Relaxed structures from a DFT study of cyclo[C(CH2CH3)CH2CH2CH2CH] adsorbed on Ir(111)

They can include metastable forms and reference structures, such as a clean host or a free molecule. Learned potentials proposed many of the starting structures, and made any amorphous part.

A slab (C7H12Ir96), relaxed in rev-vdW-DF2 with the first 64 atoms held:
115
Lattice="10.9144 0 0 -5.4572 9.4522 0 0 0 30" pbc="T T F"
Ir 1.364 0.788 6
Ir 4.093 0.788 6
Ir 6.822 0.788 6
Ir 9.55 0.788 6
Ir 0 3.151 6
Ir 2.729 3.151 6
Ir 5.457 3.151 6
Ir 8.186 3.151 6
Ir -1.364 5.514 6
Ir 1.364 5.514 6
Ir 4.093 5.514 6
Ir 6.822 5.514 6
Ir -2.729 7.877 6
Ir 0 7.877 6
Ir 2.729 7.877 6
Ir 5.457 7.877 6
Ir 0 0 8.228
Ir 2.729 0 8.228
Ir 5.457 0 8.228
Ir 8.186 0 8.228
Ir -1.364 2.363 8.228
Ir 1.364 2.363 8.228
Ir 4.093 2.363 8.228
Ir 6.822 2.363 8.228
Ir -2.729 4.726 8.228
Ir 0 4.726 8.228
Ir 2.729 4.726 8.228
Ir 5.457 4.726 8.228
Ir -4.093 7.089 8.228
Ir -1.364 7.089 8.228
Ir 1.364 7.089 8.228
Ir 4.093 7.089 8.228
Ir 0 1.575 10.456
Ir 2.729 1.575 10.456
Ir 5.457 1.575 10.456
Ir 8.186 1.575 10.456
Ir -1.364 3.938 10.456
Ir 1.364 3.938 10.456
Ir 4.093 3.938 10.456
Ir 6.822 3.938 10.456
Ir -2.729 6.301 10.456
Ir 0 6.301 10.456
Ir 2.729 6.301 10.456
Ir 5.457 6.301 10.456
Ir -4.093 8.665 10.456
Ir -1.364 8.665 10.456
Ir 1.364 8.665 10.456
Ir 4.093 8.665 10.456
Ir 1.364 0.788 12.684
Ir 4.093 0.788 12.684
Ir 6.822 0.788 12.684
Ir 9.55 0.788 12.684
Ir 0 3.151 12.684
Ir 2.729 3.151 12.684
Ir 5.457 3.151 12.684
Ir 8.186 3.151 12.684
Ir -1.364 5.514 12.684
Ir 1.364 5.514 12.684
Ir 4.093 5.514 12.684
Ir 6.822 5.514 12.684
Ir -2.729 7.877 12.684
Ir 0 7.877 12.684
Ir 2.729 7.877 12.684
Ir 5.457 7.877 12.684
Ir 5.468 0 14.893
Ir 1.366 2.354 14.897
Ir 4.104 2.366 14.893
Ir 6.827 2.364 14.905
Ir 9.552 2.356 14.896
Ir -2.73 4.726 14.893
Ir 0.003 4.723 14.894
Ir 2.742 4.726 14.896
Ir 5.464 4.745 14.915
Ir -1.369 7.086 14.901
Ir 1.374 7.088 14.9
Ir 4.106 7.09 14.924
Ir 6.806 7.079 14.917
Ir -2.731 9.444 14.901
Ir 2.744 9.443 14.918
Ir 5.452 9.434 14.916
Ir 0.012 1.587 17.074
Ir 2.747 1.578 17.076
Ir 5.472 1.566 17.076
Ir 8.196 1.582 17.082
Ir -1.353 3.934 17.08
Ir 1.37 3.925 17.079
Ir 4.104 3.922 17.069
Ir 6.844 3.935 17.081
Ir -2.713 6.285 17.081
Ir 0 6.293 17.08
Ir 2.697 6.279 17.066
Ir -4.046 8.67 17.074
Ir -1.335 8.659 17.075
Ir 1.366 8.659 17.075
Ir 4.113 8.663 17.195
Ir 5.438 6.301 17.265
H -3.775 8.751 19.114
H 4.593 3.851 19.317
C 4.359 8.197 19.265
C 5.002 6.81 19.356
H 3.07 5.826 19.506
H 3.31 8.19 19.6
H -0.231 0.743 19.733
H 7.154 6.383 19.798
C 4.042 5.837 20.05
C 6.318 7.007 20.148
C -4.31 8.502 20.084
C 5.229 9.152 20.091
C 4.511 4.411 20.276
H 5.509 4.368 20.739
H 3.802 3.855 20.906
H -3.616 8.871 20.855
H 3.815 6.296 21.035
H 4.837 9.168 21.127
H 6.129 6.726 21.204

A slab (C7H12Ir96), relaxed in rev-vdW-DF2 with the first 64 atoms held:
115
Lattice="10.9144 0 0 -5.4572 9.4522 0 0 0 30" pbc="T T F"
Ir 1.364 0.788 6
Ir 4.093 0.788 6
Ir 6.822 0.788 6
Ir 9.55 0.788 6
Ir 0 3.151 6
Ir 2.729 3.151 6
Ir 5.457 3.151 6
Ir 8.186 3.151 6
Ir -1.364 5.514 6
Ir 1.364 5.514 6
Ir 4.093 5.514 6
Ir 6.822 5.514 6
Ir -2.729 7.877 6
Ir 0 7.877 6
Ir 2.729 7.877 6
Ir 5.457 7.877 6
Ir 0 0 8.228
Ir 2.729 0 8.228
Ir 5.457 0 8.228
Ir 8.186 0 8.228
Ir -1.364 2.363 8.228
Ir 1.364 2.363 8.228
Ir 4.093 2.363 8.228
Ir 6.822 2.363 8.228
Ir -2.729 4.726 8.228
Ir 0 4.726 8.228
Ir 2.729 4.726 8.228
Ir 5.457 4.726 8.228
Ir -4.093 7.089 8.228
Ir -1.364 7.089 8.228
Ir 1.364 7.089 8.228
Ir 4.093 7.089 8.228
Ir 0 1.575 10.456
Ir 2.729 1.575 10.456
Ir 5.457 1.575 10.456
Ir 8.186 1.575 10.456
Ir -1.364 3.938 10.456
Ir 1.364 3.938 10.456
Ir 4.093 3.938 10.456
Ir 6.822 3.938 10.456
Ir -2.729 6.301 10.456
Ir 0 6.301 10.456
Ir 2.729 6.301 10.456
Ir 5.457 6.301 10.456
Ir -4.093 8.665 10.456
Ir -1.364 8.665 10.456
Ir 1.364 8.665 10.456
Ir 4.093 8.665 10.456
Ir 1.364 0.788 12.684
Ir 4.093 0.788 12.684
Ir 6.822 0.788 12.684
Ir 9.55 0.788 12.684
Ir 0 3.151 12.684
Ir 2.729 3.151 12.684
Ir 5.457 3.151 12.684
Ir 8.186 3.151 12.684
Ir -1.364 5.514 12.684
Ir 1.364 5.514 12.684
Ir 4.093 5.514 12.684
Ir 6.822 5.514 12.684
Ir -2.729 7.877 12.684
Ir 0 7.877 12.684
Ir 2.729 7.877 12.684
Ir 5.457 7.877 12.684
Ir 0.012 0.001 14.893
Ir 2.735 0.027 14.932
Ir 5.453 0.003 14.898
Ir 4.079 2.349 14.926
Ir -1.358 2.362 14.901
Ir 1.382 2.352 14.918
Ir 6.819 2.36 14.904
Ir -2.724 4.725 14.892
Ir 0.007 4.719 14.905
Ir 2.733 4.716 14.891
Ir 5.457 4.716 14.899
Ir -4.084 7.095 14.899
Ir -1.362 7.095 14.902
Ir 1.367 7.087 14.896
Ir 4.098 7.086 14.895
Ir 2.731 9.45 14.896
Ir -0.008 1.566 17.072
Ir 5.489 1.559 17.081
Ir 8.204 1.566 17.081
Ir -1.36 3.937 17.083
Ir 6.84 3.938 17.076
Ir 1.363 3.95 17.07
Ir 4.114 3.952 17.064
Ir -2.715 6.289 17.08
Ir 0.014 6.296 17.083
Ir 2.741 6.299 17.079
Ir 5.469 6.295 17.084
Ir -4.091 8.64 17.065
Ir -1.339 8.642 17.078
Ir 1.381 8.652 17.082
Ir 4.096 8.651 17.074
Ir 2.728 1.569 17.429
H 5.477 1.574 19.212
H 0.418 0.915 19.501
C 2.68 2.433 19.463
C 2.56 1.008 19.569
H 1.795 3.069 19.582
H 4.474 3.746 19.594
H -4.269 8.777 19.595
H -1.227 9.007 19.669
C 1.252 0.365 19.979
C 4.845 1.632 20.143
C 3.978 2.893 20.096
C 3.853 0.464 20.177
H 5.572 1.621 20.967
H 3.732 3.235 21.121
H 3.647 0.173 21.222
C 1.024 0.36 21.497
H 0.003 0.014 21.715
H 1.136 1.372 21.916
H -3.737 9.143 22.022

A slab (C7H12Ir96), relaxed in rev-vdW-DF2 with the first 64 atoms held:
115
Lattice="10.9144 0 0 -5.4572 9.4522 0 0 0 30" pbc="T T F"
Ir 1.364 0.788 6
Ir 4.093 0.788 6
Ir 6.822 0.788 6
Ir 9.55 0.788 6
Ir 0 3.151 6
Ir 2.729 3.151 6
Ir 5.457 3.151 6
Ir 8.186 3.151 6
Ir -1.364 5.514 6
Ir 1.364 5.514 6
Ir 4.093 5.514 6
Ir 6.822 5.514 6
Ir -2.729 7.877 6
Ir 0 7.877 6
Ir 2.729 7.877 6
Ir 5.457 7.877 6
Ir 0 0 8.228
Ir 2.729 0 8.228
Ir 5.457 0 8.228
Ir 8.186 0 8.228
Ir -1.364 2.363 8.228
Ir 1.364 2.363 8.228
Ir 4.093 2.363 8.228
Ir 6.822 2.363 8.228
Ir -2.729 4.726 8.228
Ir 0 4.726 8.228
Ir 2.729 4.726 8.228
Ir 5.457 4.726 8.228
Ir -4.093 7.089 8.228
Ir -1.364 7.089 8.228
Ir 1.364 7.089 8.228
Ir 4.093 7.089 8.228
Ir 0 1.575 10.456
Ir 2.729 1.575 10.456
Ir 5.457 1.575 10.456
Ir 8.186 1.575 10.456
Ir -1.364 3.938 10.456
Ir 1.364 3.938 10.456
Ir 4.093 3.938 10.456
Ir 6.822 3.938 10.456
Ir -2.729 6.301 10.456
Ir 0 6.301 10.456
Ir 2.729 6.301 10.456
Ir 5.457 6.301 10.456
Ir -4.093 8.665 10.456
Ir -1.364 8.665 10.456
Ir 1.364 8.665 10.456
Ir 4.093 8.665 10.456
Ir 1.364 0.788 12.684
Ir 4.093 0.788 12.684
Ir 6.822 0.788 12.684
Ir 9.55 0.788 12.684
Ir 0 3.151 12.684
Ir 2.729 3.151 12.684
Ir 5.457 3.151 12.684
Ir 8.186 3.151 12.684
Ir -1.364 5.514 12.684
Ir 1.364 5.514 12.684
Ir 4.093 5.514 12.684
Ir 6.822 5.514 12.684
Ir -2.729 7.877 12.684
Ir 0 7.877 12.684
Ir 2.729 7.877 12.684
Ir 5.457 7.877 12.684
Ir 0.001 0.002 14.896
Ir 2.737 0.003 14.897
Ir 5.469 0.014 14.914
Ir 8.185 0.017 14.917
Ir 1.368 2.358 14.905
Ir 4.114 2.352 14.919
Ir 6.822 2.351 14.922
Ir 9.541 2.351 14.916
Ir 0.001 4.714 14.892
Ir 2.732 4.715 14.896
Ir 5.46 4.72 14.894
Ir 8.188 4.715 14.9
Ir -4.087 7.088 14.895
Ir -1.355 7.093 14.898
Ir 1.369 7.095 14.901
Ir 4.093 7.093 14.899
Ir 0.021 1.564 17.083
Ir 2.738 1.562 17.086
Ir -1.351 3.938 17.075
Ir 1.371 3.931 17.08
Ir 4.088 3.939 17.068
Ir 6.835 3.977 17.061
Ir -2.71 6.304 17.084
Ir 0.004 6.28 17.076
Ir 2.746 6.28 17.075
Ir 5.467 6.306 17.075
Ir 1.373 8.621 17.073
Ir 4.117 8.65 17.078
Ir -4.082 8.658 17.08
Ir -1.366 8.658 17.077
Ir 5.484 1.581 17.242
Ir 8.193 1.566 17.205
H 1.341 8.347 19.104
C 7.628 1.609 19.278
C 6.105 1.703 19.341
H 6.061 3.862 19.345
H 8.125 2.535 19.607
H 4.694 0.018 19.72
H 4.524 3.129 19.814
H 3.504 9.344 19.765
C 5.618 3.03 19.94
C 5.629 0.449 20.111
C 8.037 0.386 20.107
C 1.352 8.939 20.075
H 1.329 8.154 20.845
H 8.216 0.719 21.149
H 5.431 0.728 21.162
C 6.001 3.266 21.407
H 7.083 3.145 21.567
H 5.733 4.292 21.697
H 5.475 2.583 22.09

A slab (C7H12Ir96), relaxed in rev-vdW-DF2 with the first 64 atoms held:
115
Lattice="10.9144 0 0 -5.4572 9.4522 0 0 0 30" pbc="T T F"
Ir 1.364 0.788 6
Ir 4.093 0.788 6
Ir 6.822 0.788 6
Ir 9.55 0.788 6
Ir 0 3.151 6
Ir 2.729 3.151 6
Ir 5.457 3.151 6
Ir 8.186 3.151 6
Ir -1.364 5.514 6
Ir 1.364 5.514 6
Ir 4.093 5.514 6
Ir 6.822 5.514 6
Ir -2.729 7.877 6
Ir 0 7.877 6
Ir 2.729 7.877 6
Ir 5.457 7.877 6
Ir 0 0 8.228
Ir 2.729 0 8.228
Ir 5.457 0 8.228
Ir 8.186 0 8.228
Ir -1.364 2.363 8.228
Ir 1.364 2.363 8.228
Ir 4.093 2.363 8.228
Ir 6.822 2.363 8.228
Ir -2.729 4.726 8.228
Ir 0 4.726 8.228
Ir 2.729 4.726 8.228
Ir 5.457 4.726 8.228
Ir -4.093 7.089 8.228
Ir -1.364 7.089 8.228
Ir 1.364 7.089 8.228
Ir 4.093 7.089 8.228
Ir 0 1.575 10.456
Ir 2.729 1.575 10.456
Ir 5.457 1.575 10.456
Ir 8.186 1.575 10.456
Ir -1.364 3.938 10.456
Ir 1.364 3.938 10.456
Ir 4.093 3.938 10.456
Ir 6.822 3.938 10.456
Ir -2.729 6.301 10.456
Ir 0 6.301 10.456
Ir 2.729 6.301 10.456
Ir 5.457 6.301 10.456
Ir -4.093 8.665 10.456
Ir -1.364 8.665 10.456
Ir 1.364 8.665 10.456
Ir 4.093 8.665 10.456
Ir 1.364 0.788 12.684
Ir 4.093 0.788 12.684
Ir 6.822 0.788 12.684
Ir 9.55 0.788 12.684
Ir 0 3.151 12.684
Ir 2.729 3.151 12.684
Ir 5.457 3.151 12.684
Ir 8.186 3.151 12.684
Ir -1.364 5.514 12.684
Ir 1.364 5.514 12.684
Ir 4.093 5.514 12.684
Ir 6.822 5.514 12.684
Ir -2.729 7.877 12.684
Ir 0 7.877 12.684
Ir 2.729 7.877 12.684
Ir 5.457 7.877 12.684
Ir 0.005 -0.001 14.896
Ir 2.742 0.002 14.897
Ir 5.463 0.019 14.923
Ir 8.184 0.002 14.89
Ir 4.119 2.348 14.93
Ir 1.376 2.361 14.901
Ir 6.809 2.351 14.923
Ir 9.546 2.358 14.906
Ir 0.004 4.723 14.889
Ir 2.735 4.718 14.899
Ir 5.461 4.715 14.896
Ir 8.187 4.719 14.901
Ir -4.086 7.088 14.894
Ir -1.358 7.094 14.902
Ir 1.365 7.096 14.899
Ir 4.097 7.086 14.894
Ir 0.019 1.566 17.083
Ir 2.728 1.566 17.081
Ir 8.229 1.573 17.069
Ir -1.345 3.935 17.08
Ir 1.366 3.934 17.078
Ir 4.099 3.943 17.074
Ir 6.835 3.953 17.076
Ir -2.717 6.294 17.088
Ir 0.014 6.282 17.074
Ir 2.743 6.298 17.072
Ir 5.471 6.306 17.073
Ir 1.389 8.632 17.061
Ir -4.088 8.655 17.079
Ir -1.371 8.654 17.079
Ir 4.11 8.656 17.08
Ir 5.485 1.577 17.439
H -1.347 8.667 19.249
H 3.747 4.375 19.328
C 6.353 1.076 19.398
H 7.372 1.476 19.494
H 1.045 8.3 19.52
C 5.239 1.955 19.616
H 6.267 3.856 19.566
H 3.12 1.338 19.846
C 0.619 9.18 20.041
C 5.486 3.346 20.166
C -0.904 9.132 20.171
C 4.119 1.147 20.276
C 4.26 4.232 20.305
H 4.529 5.235 20.665
H 3.511 3.799 20.985
H -1.258 8.503 21
H 1.097 9.205 21.041
H 5.932 3.194 21.171
H 4.073 1.454 21.339
